Relaxed surfaces of RbNa2Li9Si12O30 (C2/m)

Miller indices refer to the conventional cell with roughly a = 15.1 Å, b = 9.0 Å, c = 10.0 Å, beta = 101.4°. A slab's termination, or an adsorbate's site, needn't be the most stable one. Unless it was free, the lattice is the bulk crystal's, which may come from another functional.

A (021) slab (27 Li, 6 Na, 90 O, 3 Rb and 36 Si atoms), relaxed in r2SCAN+rVV10 with the first 60 atoms held:
162
Lattice="12.1649 0 0 5.2046 13.4508 0 0 0 27.9576" pbc="T T F"
Si 5.221 2.117 11.813
Si 2.902 6.62 11.812
Si 12.737 11.093 11.822
Li 12.847 4.321 12.047
Li 10.528 8.795 12.045
Li 8.208 13.268 12.043
Si 10.63 2.022 12.277
Si 8.318 6.496 12.268
Si 5.988 10.969 12.278
O 5.959 9.332 12.448
O 10.615 0.396 12.49
O 8.278 4.854 12.451
O 11.91 2.725 12.864
O 9.606 7.184 12.861
O 7.266 11.673 12.872
O 9.22 2.493 12.988
O 6.935 7.017 12.981
O 4.58 11.467 12.987
O 5.388 1.85 13.442
O 3.032 6.38 13.437
O 12.916 10.812 13.442
Si 8.894 3.946 13.688
Si 6.571 8.448 13.696
Si 16.418 12.918 13.705
O 2.907 0.879 13.762
Li 1.134 1.702 13.786
O 12.747 5.377 13.777
Li 10.983 6.183 13.779
O 10.419 9.872 13.759
Li 8.66 10.676 13.779
Na 7.699 0.572 14.114
Rb 5.352 5.001 14.091
Na 15.17 9.43 14.069
O 0.285 0.13 14.424
Li 11.886 3.819 14.404
O 10.121 4.624 14.405
Li 9.57 8.299 14.397
O 7.797 9.123 14.42
Li 7.249 12.776 14.403
Si 4.133 1.554 14.486
Si 13.975 6.055 14.494
Si 11.656 10.534 14.477
O 7.672 3.622 14.745
O 5.316 8.152 14.74
O 15.157 12.641 14.74
O 3.769 2.984 15.201
O 13.649 7.508 15.195
O 11.329 11.985 15.196
O 1.098 2.817 15.321
O 10.959 7.276 15.318
O 8.643 11.78 15.311
O 4.745 0.669 15.734
O 2.426 5.147 15.731
O 12.254 9.606 15.692
Si 2.386 3.506 15.915
Si 12.239 7.98 15.906
Si 9.92 12.484 15.905
Li 12.341 1.207 16.138
Li 10.021 5.68 16.136
Li 7.701 10.184 16.14
Li 13.34 7.462 8.135
Li 12.324 13.298 8.123
Si 1.561 0.872 8.239
O 11.069 3.361 8.184
O 12.538 5.833 8.202
O 3.054 1.396 8.436
Li 4.105 3.148 8.39
O 8.75 7.948 8.447
Si 8.883 9.531 8.541
O 10.237 10.252 8.5
O 6.497 12.728 8.557
Si 11.384 4.911 8.733
O 7.478 10.243 8.735
O 9.922 5.589 8.957
O 5.539 4.39 9.156
O 8.303 0.507 9.344
O 0.64 1.657 9.441
O 3.724 9.496 9.427
O 11.12 13.126 9.519
Li 4.186 0.285 9.619
Si 11.574 2.701 9.608
Li 13.813 5.046 9.631
Si 9.456 6.999 9.635
O 13.349 8.535 9.581
Li 11.632 9.36 9.638
Si 7.152 11.649 9.613
O 3.088 3.962 9.834
Rb 15.738 12.465 9.836
Li 10.329 11.538 10.095
Li 2.675 2.243 10.241
O 12.03 4.202 10.165
Na 7.489 3.781 10.287
Si 4.501 4.574 10.341
O 10.666 7.789 10.276
Si 14.629 9.219 10.318
O 8.481 12.18 10.264
Si 7.135 0.288 10.402
Na 5.298 8.265 10.422
O 10.47 2.16 10.629
O 8.198 6.696 10.63
Li 12.475 7.206 10.586
O 5.966 11.219 10.641
O 4.253 6.084 11.014
O 6.658 1.711 11.128
O 14.106 10.591 11.096
O 3.987 1.346 11.167
O 13.742 5.986 11.203
O 11.456 10.41 11.162
O 15.071 8.249 11.636
O 5.076 3.732 11.652
O 12.694 12.743 11.683
O 7.84 1.635 16.328
Si 7.746 3.273 16.368
O 5.667 6.179 16.424
Si 5.479 7.793 16.366
O 15.315 10.571 16.365
Si 15.232 12.218 16.353
O 4.003 8.16 16.95
O 6.281 3.71 16.983
O 13.782 12.66 16.964
O 8.945 3.976 17.132
O 6.67 8.531 17.108
O 16.45 12.912 17.107
O 2.571 3.258 17.518
O 12.403 7.767 17.518
O 10.057 12.299 17.524
Si 8.124 0.652 17.669
Si 5.83 5.153 17.741
Si 15.675 9.577 17.682
Na 5.097 1.93 17.944
O 0.674 1.56 17.989
O 10.522 6.04 17.992
O 8.209 10.541 17.994
Na 2.789 6.666 18.28
O 6.783 0.51 18.501
O 9.354 1.223 18.505
O 4.432 5.032 18.472
O 4.728 10.209 18.494
Li 11.04 0.634 18.603
Si 1.398 2.946 18.577
O 7.042 5.684 18.628
Si 11.24 7.425 18.572
O 14.429 9.215 18.589
Li 6.419 9.633 18.64
Si 8.906 11.932 18.579
Li 9.484 2.959 18.745
Li 8.739 5.114 18.665
Li 7.176 7.449 18.744
Li 4.867 11.946 18.674
O 12.628 4.251 18.778
O 10.3 8.726 18.813
O 7.954 13.213 18.823
Rb 12.471 11.097 18.998
Si 1.411 0.637 19.275
Si 11.293 5.111 19.258
Si 8.962 9.605 19.256
O 5.459 13.227 19.843
O 1.963 2.102 19.874
O 10.15 4.253 19.855
O 11.841 6.583 19.856
O 7.808 8.763 19.854
O 9.531 11.076 19.853

A (31-1) slab (27 Li, 6 Na, 90 O, 3 Rb and 36 Si atoms), relaxed in r2SCAN+rVV10 with the first 66 atoms held:
162
Lattice="12.1649 0 0 3.6857 12.957 0 0 0 28.9229" pbc="T T F"
Si 10.368 0.523 12.218
O 2.201 1.756 12.236
Si 7.532 4.853 12.212
O 11.54 6.077 12.23
Si 4.716 9.167 12.199
O 8.749 10.401 12.196
O 6.124 8.335 12.444
O 15.463 12.656 12.438
Si 3.611 0.932 12.456
O 8.915 4.01 12.478
Si 12.949 5.245 12.475
Si 10.132 9.558 12.462
O 6.245 4.071 12.675
O 3.438 8.379 12.676
O 12.772 12.699 12.697
O 4.846 10.629 12.946
O 10.535 1.982 12.991
O 7.712 6.299 12.996
Li 6.281 2.26 13.241
Li 3.455 6.575 13.233
Li 12.797 10.89 13.242
Si 9.279 2.876 13.605
Si 6.451 7.191 13.59
Si 3.624 11.527 13.591
O 8.054 1.975 14.014
O 5.215 6.298 13.988
O 14.561 10.632 14.004
O 3.597 0.615 14.065
O 12.919 4.884 14.081
O 10.092 9.208 14.076
Na 0.681 2.209 14.417
Li 8.15 0.006 14.471
Li 5.323 4.33 14.461
Na 9.965 6.451 14.506
Li 2.496 8.655 14.452
Rb 7.166 10.809 14.461
O 9.891 3.777 14.842
O 4.24 12.41 14.847
O 5.431 2.362 14.935
O 2.592 6.686 14.909
O 7.049 8.046 14.858
O 11.935 10.986 14.918
Si 4.195 1.47 15.333
Si 13.532 5.785 15.318
Si 10.708 10.09 15.332
Li 7.191 2.086 15.69
Li 4.365 6.401 15.682
Li 13.7 10.728 15.681
O 2.934 2.362 15.926
O 12.276 6.679 15.932
O 9.486 10.988 15.977
O 7.207 0.282 16.247
O 4.401 4.589 16.248
O 13.724 8.919 16.226
Si 9.862 3.415 16.447
O 1.731 4.65 16.445
O 4.522 0.325 16.479
Si 7.035 7.729 16.467
O 11.033 8.962 16.485
Si 4.2 12.059 16.461
O 11.27 2.584 16.693
Si 3.114 3.807 16.711
O 8.445 6.905 16.686
Si 12.443 8.138 16.705
O 5.583 11.216 16.727
Si 9.616 12.451 16.724
O 3.889 5.262 8.111
O 6.654 0.985 8.23
O 9.404 1.079 8.217
O 6.607 5.402 8.202
O 3.64 9.628 8.219
Si 7.969 1.761 8.316
Si 5.168 6.087 8.258
O 13.069 9.588 8.44
Si 14.401 10.34 8.408
O 8.132 3.315 8.642
O 5.309 7.633 8.61
O 14.601 11.903 8.688
Li 3.912 3.548 8.982
Li 10.374 12.158 9.024
Li 12.851 7.718 9.154
Si 6.946 4.257 9.357
Si 4.084 8.493 9.359
Si 13.436 12.876 9.375
O 11.187 6.6 9.612
O 5.712 3.349 9.707
O 2.911 7.521 9.732
O 12.171 12.018 9.73
O 1.106 1.97 9.834
O 7.713 10.613 9.783
Rb 10.835 3.832 9.862
Li 5.593 1.32 10.303
Li 2.749 5.612 10.318
Li 12.189 10.019 10.415
O 10.368 0.792 10.582
O 3.057 3.725 10.58
O 7.572 5.123 10.572
Na 7.816 8.555 10.626
O 4.704 9.393 10.558
O 9.559 12.432 10.626
Na 4.994 12.812 10.622
Si 1.782 2.81 10.98
Si 11.337 7.254 11.047
O 12.583 8.272 10.982
Si 8.306 11.467 10.956
Li 4.795 3.515 11.463
Li 14.262 7.803 11.497
Li 11.285 12.187 11.499
O 10.015 8.134 11.635
O 12.832 3.799 11.733
O 7.137 12.446 11.692
O 4.895 1.733 11.998
O 2.089 6.015 12.026
O 11.38 10.429 12.051
O 8.557 2.646 16.897
O 5.751 6.928 16.925
O 15.116 11.189 16.872
O 9.979 4.862 17.19
O 7.195 9.171 17.231
O 0.631 0.527 17.288
Li 8.549 0.858 17.426
Li 3.047 9.431 17.424
Li 5.851 5.146 17.46
O 10.228 0.388 17.941
Si 11.474 1.407 17.876
Si 8.864 5.851 17.943
Si 6.026 10.151 17.967
Na 2.83 0.106 18.297
O 7.589 4.936 18.343
O 12.442 7.868 18.341
Na 9.337 8.805 18.3
O 4.773 9.186 18.297
O 3.074 3.538 18.351
O 9.627 12.224 18.365
Li 14.307 11.599 18.508
Li 7.897 3.049 18.605
Li 5.053 7.341 18.62
Rb 11.976 4.829 19.061
O 9.54 6.691 19.089
O 6.619 11.005 19.14
O 7.735 1.14 19.191
O 4.934 5.312 19.216
O 14.326 9.6 19.193
O 11.624 2.061 19.311
Si 13.061 8.742 19.548
Si 6.562 0.168 19.564
Si 3.7 4.404 19.565
Li 9.96 0.942 19.769
Li 6.734 5.113 19.941
Li 3.958 9.46 19.899
O 11.896 9.715 20.235
O 5.337 1.028 20.313
O 2.514 5.346 20.281
Si 12.096 11.277 20.515
O 13.428 12.03 20.483
Si 2.677 6.9 20.607
Si 5.478 2.574 20.665
O 4.039 3.259 20.721
O 13.407 7.582 20.706
O 3.992 7.675 20.693
O 10.691 11.99 20.704
O 6.757 3.399 20.812

A (60-1) slab (45 Li, 10 Na, 150 O, 5 Rb and 60 Si atoms), relaxed in r2SCAN+rVV10 with the first 86 atoms held:
270
Lattice="9.0047 0 0 -4.5023 29.5087 0 0 0 28.5236" pbc="T T F"
O 3.111 6.286 12.055
O 5.894 6.286 12.055
O -1.395 16.125 12.084
O 1.395 16.125 12.084
O -3.095 25.969 12.068
O 3.095 25.969 12.068
O 4.502 8.576 12.242
O 0 18.412 12.236
O 4.502 28.233 12.179
O 1.981 8.518 13.013
O 7.024 8.518 13.013
O -2.548 18.396 12.991
O 2.548 18.396 12.991
O -1.957 28.229 12.996
O 1.957 28.229 12.996
Li 1.915 5.266 13.12
Li 4.502 5.266 13.12
Li 7.09 5.266 13.12
Li 0 15.098 13.129
Li 2.595 15.102 13.125
Li 6.41 15.102 13.125
Li -1.908 24.939 13.114
Li 1.908 24.939 13.114
Li 4.502 24.943 13.11
O 1.981 2.015 13.226
O 7.024 2.015 13.226
O 2.546 11.811 13.243
O 6.459 11.811 13.243
O -1.954 21.645 13.249
O 1.954 21.645 13.249
O 4.502 1.956 13.997
O 4.502 21.629 14.003
O 0 11.808 14.06
O 3.111 4.246 14.184
O 5.894 4.246 14.184
O -1.408 14.072 14.171
O 1.408 14.072 14.171
O -3.107 23.916 14.155
O 3.107 23.916 14.155
Si 3.042 2.676 14.29
Si 5.963 2.676 14.29
Si -1.475 12.504 14.296
Si 1.475 12.504 14.296
Na 0 20.142 14.341
Si -3.032 22.348 14.278
Si 3.032 22.348 14.278
Rb 0 0.418 14.38
Na 4.502 10.202 14.418
Si 1.47 7.996 14.481
Si 7.534 7.996 14.481
Si 3.027 17.84 14.464
Si 5.977 17.84 14.464
Si -1.46 27.668 14.469
Si 1.46 27.668 14.469
O 1.395 6.428 14.604
O 7.609 6.428 14.604
O 3.095 16.272 14.588
O 5.91 16.272 14.588
O -1.392 26.098 14.576
O 1.392 26.098 14.576
O 4.502 18.536 14.699
O 0 8.715 14.756
O 0 28.388 14.762
O 2.548 8.699 15.511
O 6.457 8.699 15.511
O -1.957 18.532 15.517
O 1.957 18.532 15.517
O -2.521 28.329 15.533
O 2.521 28.329 15.533
Li 0 5.401 15.649
Li 2.595 5.405 15.645
Li 6.41 5.405 15.645
Li -1.908 15.242 15.635
Li 1.908 15.242 15.635
Li 4.502 15.246 15.63
Li -2.587 25.078 15.64
Li 0 25.078 15.64
Li 2.587 25.078 15.64
O -2.521 21.826 15.747
O 2.521 21.826 15.747
O 2.546 2.114 15.763
O 6.459 2.114 15.763
O 1.954 11.948 15.769
O 7.05 11.948 15.769
O 4.502 11.932 16.524
O 0 21.767 16.517
O 6.63 12.517 8.229
Li -2.398 24.28 8.218
O 7.264 1.016 8.256
O 2.122 2.608 8.273
Li 2.241 4.496 8.289
Li 7.801 4.728 8.319
O 2.744 10.89 8.257
Li 6.756 14.395 8.278
Li 3.309 14.6 8.316
O 1.914 20.258 8.312
O -2.296 22.495 8.338
Na 0.413 1.138 8.374
Na 4.897 11.082 8.43
Li 1.058 24.156 8.432
Li 5.291 4.849 8.587
Li 0.798 14.724 8.593
O 2.307 22.939 8.58
Li 3.49 24.3 8.563
Rb -0.673 20.119 8.671
O 6.554 3.566 8.781
O 2.061 13.447 8.794
O -0.114 8.103 8.941
O 4.665 1.656 8.987
Si 6.32 1.985 9.027
O 0.151 11.563 8.974
Si 1.803 11.862 9.035
O 4.435 18.02 8.968
Si 2.681 21.421 8.997
O 0.08 27.699 8.951
O 6.922 6.142 9.112
O 2.452 16.035 9.075
O 4.353 21.258 9.054
O 1.532 5.908 9.195
O 6.055 15.796 9.196
O -1.723 25.621 9.187
O 1.986 25.631 9.163
Si 3.352 2.592 9.291
Si -1.161 12.49 9.27
Si 5.536 22.324 9.399
O 3.822 4.143 9.481
O -0.689 14.041 9.475
O 4.887 23.796 9.742
Si 1.059 7.285 9.805
Si 7.662 7.368 9.79
Si 5.56 17.148 9.838
Si 3.16 17.28 9.756
Si -1.112 26.921 9.825
Si 1.299 26.918 9.792
O 2.239 8.199 10.489
O 6.591 8.374 10.503
O -2.227 18.067 10.482
O 2.081 18.22 10.519
O -2.236 27.929 10.487
O 2.342 27.963 10.485
Li 6.33 4.947 10.634
Li 2.749 5.142 10.615
Li 1.855 14.81 10.636
Li -1.771 14.986 10.638
Li -2.8 24.784 10.646
O 6.517 1.778 10.722
O 2.754 1.92 10.74
O 2.034 11.666 10.716
O 7.189 11.848 10.704
O 2.459 21.362 10.717
Li 2.892 24.573 10.732
O -2.761 21.599 10.78
O -0.171 6.878 10.942
O 4.324 16.753 10.936
O 0.1 26.466 10.944
Na 4.671 0.318 11.025
Li 0.067 4.985 11.029
Li 4.539 14.868 11.097
Li -0.006 24.596 11.104
Na 4.316 20.036 11.295
O 0.082 1.859 11.487
O 4.576 11.701 11.485
O -0.085 21.519 11.483
Rb 0.026 10.054 11.595
Si 1.579 2.521 11.708
Si 7.567 2.478 11.722
O 1.515 4.103 11.655
O 7.605 4.072 11.677
Si 3.07 12.328 11.739
Si 6.049 12.386 11.73
O 3.101 13.92 11.713
O 5.978 13.967 11.704
Si 1.451 22.1 11.719
Si -1.57 22.182 11.732
O 1.474 23.696 11.66
O -1.499 23.766 11.678
Si 3.012 7.857 11.917
Si 5.963 7.866 11.943
Si -1.493 17.698 11.945
Si -2.997 27.54 11.915
Si 3.014 27.541 11.925
Si 1.478 17.704 11.955
Na 4.502 0.512 16.514
Na 0.002 10.348 16.475
O 0 2.336 16.735
Si 3.054 12.616 16.775
Si 5.95 12.615 16.776
O 3.061 14.192 16.763
O 5.945 14.191 16.764
Si 1.59 2.662 16.947
Si 7.415 2.662 16.947
Si -1.526 22.3 16.891
Si 1.526 22.3 16.891
Si -1.49 18.013 17.01
Si 1.489 18.013 17.01
Rb 4.502 20.326 17.025
O -1.775 23.941 17.014
O 1.774 23.941 17.014
O 1.871 4.293 17.052
O 7.134 4.293 17.052
Si 2.993 8.397 17.058
Si 6.012 8.396 17.059
Si -2.989 28.066 17.076
Si 2.988 28.065 17.077
O 4.503 9.027 17.207
O -1.454 16.43 17.176
O 1.454 16.43 17.175
O 0 18.679 17.249
O 4.501 28.736 17.212
O 2.951 6.841 17.4
O 6.053 6.841 17.4
O -2.976 26.541 17.505
O 2.975 26.539 17.504
O 4.502 3.881 17.727
O 4.503 23.481 17.69
O 1.893 9.297 17.906
O 7.113 9.296 17.906
O -1.886 29.019 17.868
O 1.884 29.017 17.869
O -2.585 18.684 18.025
O 2.583 18.684 18.026
Li 4.502 6.177 18.218
Li 2.795 15.544 18.225
Li 6.212 15.543 18.228
O 2.569 12.142 18.313
O 6.435 12.14 18.313
Li 0.001 15.808 18.283
O -2.267 22.045 18.33
O 2.267 22.045 18.33
Si -2.943 23.595 18.321
Si 2.943 23.594 18.321
O 2.316 2.401 18.389
O 6.689 2.4 18.389
Si 2.975 3.948 18.383
Si 6.03 3.947 18.383
Li 4.502 25.758 18.44
O 0 12.399 18.624
O 0.001 7.587 18.764
O 4.501 16.885 18.8
Si -1.441 13.106 18.851
Si 1.439 13.108 18.85
O -0.003 27.376 18.932
Li 1.939 6.392 19.126
Li 7.065 6.391 19.127
Si -1.2 8.691 19.282
Si 1.202 8.692 19.283
Li -2.048 26.162 19.331
Li 2.05 26.16 19.333
Si -1.207 28.531 19.298
Si 1.204 28.528 19.298
O -1.519 14.537 19.369
O 1.516 14.539 19.365
Si 3.271 17.988 19.372
Si 5.732 17.987 19.371
O -2.902 24.584 19.502
O 2.904 24.583 19.503
O 2.909 4.926 19.579
O 6.096 4.925 19.579
O 4.502 0.102 19.708
O 0 9.743 19.78
O 4.502 19.002 19.862
O 2.244 7.975 20.194
O 6.763 7.974 20.194
O -2.33 27.93 20.215
O 2.327 27.928 20.215
O -2.153 17.397 20.273
O 2.151 17.4 20.275
Na 4.501 28.235 20.685
Na -0.002 17.538 20.834
Rb 4.503 6.824 21.309

A (010) slab (27 Li, 6 Na, 90 O, 3 Rb and 36 Si atoms), relaxed in r2SCAN+rVV10 with the first 54 atoms held:
162
Lattice="10.0192 0 0 2.9956 14.8457 0 0 0 28.0155" pbc="T T F"
Rb 0 0 12.452
O 2.083 2.451 12.452
Li 5.516 2.482 12.452
O 8.934 2.556 12.452
Na 10.958 4.924 12.452
O 3.083 7.406 12.452
Li 6.507 7.423 12.452
O 9.932 7.439 12.452
Na 2.057 9.922 12.452
O 4.081 12.29 12.452
Li 7.499 12.363 12.452
O 10.931 12.394 12.452
O 4.259 1.729 13.848
O 5.253 6.649 13.844
O 7.762 8.196 13.844
O 8.756 13.117 13.848
Si 2.71 2.005 13.923
Si 8.32 2.959 13.927
O 6.77 3.233 13.86
Si 3.706 6.941 13.913
Si 9.309 7.904 13.913
O 6.244 11.613 13.86
Si 4.695 11.887 13.927
Si 10.305 12.841 13.923
Li 5.01 0 14.367
O 1.836 0.714 14.433
O 9.228 4.245 14.407
Li 6.006 4.944 14.36
O 2.792 5.657 14.409
O 10.223 9.189 14.409
Li 7.009 9.902 14.36
O 3.786 10.601 14.407
O 11.179 14.131 14.433
O 8.725 1.766 14.998
Li 5.511 2.479 15.047
O 2.289 3.178 15
O 9.681 6.708 14.974
Li 6.507 7.423 15.04
O 3.334 8.137 14.974
O 10.726 11.668 15
Li 7.504 12.367 15.047
O 4.29 13.08 14.998
Si 7.811 0.481 15.494
O 4.747 4.19 15.547
Si 3.197 4.464 15.48
Si 8.807 5.418 15.484
Si 4.208 9.428 15.484
Si 9.817 10.382 15.48
O 8.268 10.656 15.547
Si 5.203 14.364 15.494
O 6.264 0.774 15.563
O 7.258 5.694 15.559
O 5.757 9.152 15.559
O 6.75 14.072 15.563
Rb 1.498 7.423 7.635
O 2.468 4.864 8.003
O 10.547 9.982 8.003
Li 5.01 0 8.099
O 1.401 0.243 8.14
O 9.629 4.799 8.086
O 3.385 10.046 8.086
O 11.614 14.603 8.14
Na 0.627 2.61 8.25
Li 6.05 4.892 8.164
Li 6.964 9.954 8.164
Na 12.388 12.235 8.25
O 6.314 0.794 9.124
O 6.701 14.051 9.124
O 4.739 4.166 9.223
O 7.333 5.704 9.189
O 5.682 9.142 9.189
O 8.276 10.68 9.223
Si 7.887 0.473 9.355
Si 3.147 4.424 9.364
Si 8.92 5.422 9.363
Si 4.095 9.424 9.363
Si 9.868 10.422 9.364
Si 5.128 14.373 9.355
Li 5.538 2.474 9.833
Li 6.507 7.423 9.83
Li 7.477 12.372 9.833
O 8.693 1.849 9.896
O 2.359 3.06 9.925
O 9.685 6.804 9.896
O 3.33 8.042 9.896
O 10.656 11.786 9.925
O 4.322 12.996 9.896
Li 5.01 0 10.478
Li 6.021 4.957 10.518
Li 6.994 9.889 10.518
O 2.888 5.51 10.634
O 10.127 9.336 10.634
O 2.026 0.518 10.709
O 9.144 4.39 10.682
O 3.87 10.455 10.682
O 10.989 14.327 10.709
Si 2.782 1.926 11.011
Si 8.3 3.019 10.976
Si 3.715 6.887 10.977
Si 9.3 7.959 10.977
Si 4.715 11.827 10.976
Si 10.233 12.92 11.011
O 4.35 1.712 11.104
O 6.737 3.261 11.075
O 5.283 6.644 11.076
O 7.731 8.202 11.076
O 6.278 11.585 11.075
O 8.665 13.134 11.104
Na 10.49 2.577 16.386
Na 2.525 12.268 16.386
Li 5.99 4.74 16.948
O 9.58 5.009 16.911
Rb 1.498 7.423 16.868
O 3.435 9.837 16.911
Li 7.025 10.106 16.948
Li 5.01 0 16.959
O 8.392 0.091 16.988
O 2.612 4.797 16.98
O 10.403 10.049 16.98
O 4.622 14.755 16.988
Si 7.783 0.699 18.385
Si 3.173 4.367 18.448
O 7.472 4.788 18.396
Si 9.033 5.371 18.4
Si 3.982 9.474 18.4
O 5.543 10.057 18.396
Si 9.842 10.479 18.448
Si 5.232 14.147 18.385
O 6.204 0.749 18.525
O 6.811 14.097 18.525
O 8.468 2.155 18.626
O 4.715 4.032 18.574
O 8.3 10.813 18.574
O 4.546 12.691 18.626
O 9.378 6.898 18.745
O 3.637 7.947 18.745
O 2.253 2.994 18.826
O 10.762 11.852 18.826
Si 7.997 3.513 19.439
O 2.686 5.574 19.423
O 10.328 9.272 19.423
Si 5.018 11.333 19.439
O 1.679 0.467 19.468
Li 5.481 2.425 19.47
Li 7.534 12.421 19.47
O 11.336 14.379 19.468
Si 2.687 1.689 19.629
O 9.452 4.32 19.595
O 3.562 10.526 19.595
Si 10.328 13.156 19.629
Li 5.01 0 19.846
Li 5.614 4.825 20.08
Si 3.411 6.909 20.063
Si 9.604 7.936 20.063
Li 7.4 10.021 20.08
O 4.017 1.602 20.391
O 8.997 13.244 20.391
O 6.85 3.328 20.476
O 6.165 11.518 20.476
O 4.878 6.58 20.629
O 8.137 8.265 20.629
Li 6.507 7.423 21.003

A (111) slab (18 Li, 4 Na, 60 O, 2 Rb and 24 Si atoms), relaxed in r2SCAN+rVV10 with the first 46 atoms held:
108
Lattice="8.8098 0 0 2.8985 13.1555 0 0 0 28.6039" pbc="T T F"
Si 7.883 10.516 11.992
Li 2.157 0.805 12.113
O 6.732 4.964 12.333
O 6.851 9.269 12.335
Li 7.835 0.563 12.376
O 2.836 5.038 12.384
Na 9.307 7.095 12.354
O 3.041 9.307 12.38
Li 4.678 0.333 12.642
Si 7.707 3.734 12.809
Si 1.847 3.779 12.772
O 10.859 11.771 12.935
O 9.174 4.469 12.954
O 7.831 11.658 13.077
O 6.273 0.909 13.615
O 3.202 0.795 13.742
O 4.904 8.163 13.728
Si 3.407 8.81 13.908
Si 6.39 8.846 13.867
Li 9.404 12.239 14.042
O 2.237 3.269 14.296
O 7.225 3.311 14.34
Rb 4.806 5.431 14.302
O 2.386 7.551 14.264
O 7.374 7.593 14.308
Li 6.255 12.009 14.302
Li 3.106 11.779 14.562
Si 3.221 2.017 14.737
Si 6.204 2.053 14.696
O 4.707 2.699 14.876
O 6.409 10.067 14.862
O 3.338 9.953 14.989
O 4.678 12.359 15.527
O 9.246 6.393 15.65
O 10.46 12.246 15.669
Si 1.904 7.128 15.795
Si 7.764 7.083 15.832
Li 4.933 10.529 15.962
O 6.57 1.555 16.224
O 6.775 5.824 16.22
Li 10.586 10.299 16.228
O 2.76 1.593 16.269
Na 9.114 3.767 16.25
O 2.879 5.898 16.271
Li 7.454 10.057 16.49
Si 1.728 0.346 16.611
O 7.143 12.698 8.459
Si 7.767 1.044 8.587
O 11.594 12.866 8.659
O 4.25 2.333 8.948
O 8.411 2.429 9.008
Li 4.661 4.165 8.967
Li 8.054 4.294 9.086
Si 4.737 0.901 9.285
Rb 9.339 8.317 9.3
O 6.377 0.823 9.485
O 6.345 4.458 9.744
O 3.112 4.773 9.718
O 4.962 11.642 9.704
Si 6.509 12.046 9.828
Li 2.829 3.039 10.041
Si 3.455 12.241 10.036
Li 6.641 2.745 10.345
O 2.56 10.938 10.434
O 7.392 10.862 10.445
O 7.504 6.737 10.498
O 3.971 0.284 10.7
Li 9.209 2.072 10.808
O 2.375 7.15 10.81
Si 6.395 5.659 10.856
Si 3.217 5.812 10.927
O 0.637 0.221 11.132
O 4.856 6.237 11.083
Na 4.674 8.44 11.063
O 1.929 2.636 11.659
O 7.725 2.5 11.806
O 9.37 9.854 11.787
Si 10.865 10.538 11.954
Si 7.564 0.349 16.664
O 0.247 0.99 16.772
O 1.837 8.34 16.809
O 7.676 8.244 16.927
O 4.83 4.534 17.334
Si 6.393 5.012 17.648
Na 4.442 2.361 17.719
O 2.347 3.754 17.716
O 7.347 3.752 17.743
Si 3.27 5.042 17.654
O 5.684 10.54 17.778
O 9.338 10.607 17.876
Li 9.214 8.022 18.044
O 5.157 13.11 18.118
O 6.967 0.053 18.165
Li 6.415 7.81 18.352
O 3.092 10.382 18.659
O 6.406 6.08 18.832
Li 2.836 7.733 18.766
Si 5.956 11.891 18.756
Si 9.079 11.978 18.793
O 3.278 6.012 18.91
O 7.501 12.308 18.923
Si 4.621 9.954 19.037
Si 10.372 10.051 19.178
O 4.813 8.427 19.267
O 10.127 8.576 19.574
Li 4.849 6.498 19.726
O 5.243 11.152 20.021
O 9.821 11.332 20.09
